Relaxed structures from a DFT study of Cu(hfac)2 adsorbed on Al-terminated θ-CuAl2(001) precovered with 1.1 hfac per nm²

They can include metastable forms and reference structures, such as a clean host or a free molecule. Learned potentials proposed many of the starting structures, and made any amorphous part.

A slab (Al80C10Cu30F12H2O4), relaxed in rev-vdW-DF2 with the first 60 atoms held:
138
Lattice="13.5152 0 0 0 13.5152 0 0 0 25" pbc="T T F"
Al 2.275 0.068 6
Al 5.474 0.428 6
Al 13.447 2.275 6
Al 3.131 2.635 6
Al 7.681 2.771 6
Al 10.88 3.131 6
Al 5.338 4.978 6
Al 8.537 5.338 6
Al 13.087 5.474 6
Al 2.771 5.834 6
Al 10.744 7.681 6
Al 0.428 8.041 6
Al 4.978 8.177 6
Al 8.177 8.537 6
Al 2.635 10.384 6
Al 5.834 10.744 6
Al 10.384 10.88 6
Al 0.068 11.24 6
Al 8.041 13.087 6
Al 11.24 13.447 6
Cu 0 0 7.218
Cu 9.461 1.352 7.218
Cu 5.406 2.703 7.218
Cu 1.352 4.055 7.218
Cu 10.812 5.406 7.218
Cu 6.758 6.758 7.218
Cu 2.703 8.109 7.218
Cu 12.164 9.461 7.218
Cu 8.109 10.812 7.218
Cu 4.055 12.164 7.218
Al 3.987 0.924 8.435
Al 7.186 1.284 8.435
Al 11.736 1.419 8.435
Al 1.419 1.779 8.435
Al 9.393 3.627 8.435
Al 12.591 3.987 8.435
Al 3.627 4.122 8.435
Al 6.826 4.482 8.435
Al 1.284 6.33 8.435
Al 4.482 6.69 8.435
Al 9.033 6.826 8.435
Al 12.232 7.186 8.435
Al 6.69 9.033 8.435
Al 9.889 9.393 8.435
Al 0.924 9.529 8.435
Al 4.122 9.889 8.435
Al 12.096 11.736 8.435
Al 1.779 12.096 8.435
Al 6.33 12.232 8.435
Al 9.529 12.591 8.435
Cu 0 0 9.653
Cu 9.461 1.352 9.653
Cu 5.406 2.703 9.653
Cu 1.352 4.055 9.653
Cu 10.812 5.406 9.653
Cu 6.758 6.758 9.653
Cu 2.703 8.109 9.653
Cu 12.164 9.461 9.653
Cu 8.109 10.812 9.653
Cu 4.055 12.164 9.653
Al 7.706 2.827 10.739
Al 2.283 0.081 10.815
Al 3.124 2.601 10.811
Al 10.932 3.1 10.789
Al 5.308 4.978 10.809
Al 8.559 5.336 10.797
Al 13.094 5.441 10.845
Al 2.775 5.806 10.807
Al 10.743 7.679 10.818
Al 0.411 8.004 10.797
Al 4.992 8.219 10.774
Al 8.205 8.533 10.805
Al 2.585 10.413 10.754
Al 10.407 10.938 10.821
Al 7.937 13.122 10.761
Al 5.415 0.446 10.916
Al 13.466 2.235 10.861
Al 5.844 10.781 10.875
Al 0.025 11.258 10.881
Al 11.271 13.473 10.908
Cu 9.462 1.334 12.1
Cu 5.39 2.709 12.109
Cu 1.341 4.017 12.132
Cu 10.841 5.39 12.12
Cu 6.758 6.735 12.106
Cu 2.706 8.064 12.084
Cu 8.118 10.814 12.148
Cu 12.161 9.476 12.152
Cu 4.121 12.195 12.16
Cu 13.497 13.477 12.18
Al 7.203 1.328 12.982
Al 6.943 4.45 13.007
Al 6.595 8.98 13.048
Al 1.014 9.541 13.032
Al 4.085 9.852 13.047
Al 9.563 12.571 12.979
Al 1.573 1.701 13.095
Al 9.424 3.61 13.084
Al 12.542 3.794 13.065
Al 3.616 4.137 13.1
Al 1.265 6.308 13.096
Al 4.469 6.641 13.078
Al 9.035 6.79 13.115
Al 12.304 7.158 13.082
Al 9.864 9.265 13.062
Al 1.855 12.05 13.075
Al 4.077 0.927 13.446
Al 11.681 1.342 13.396
Al 6.359 11.948 13.421
Al 12.356 11.534 13.481
O 6.59 0.123 14.254
O 10.845 12.367 14.316
C 11.263 0.093 15.033
O 6.13 11.096 14.985
C 5.397 0.513 15.051
O 13.165 11.266 15.067
F 6.623 2.573 15.305
F 8.912 0.411 15.37
C 5.32 11.649 15.904
C 13.259 12.326 15.886
C 4.936 12.939 15.948
C 12.468 13.414 15.876
C 10.132 0.479 15.977
C 5.808 1.673 15.958
F 2.09 12.194 16.003
F 3.967 9.73 16.24
F 10.297 1.754 16.417
F 4.716 2.356 16.382
H 12.683 0.708 16.576
H 4.247 13.246 16.734
C 0.947 12.233 16.784
C 4.796 10.625 16.882
F 6.501 1.305 17.058
F 10.037 13.202 17.072
F 5.801 9.891 17.414
F 0.952 11.105 17.52
F 1.087 13.284 17.619
F 4.091 11.162 17.896
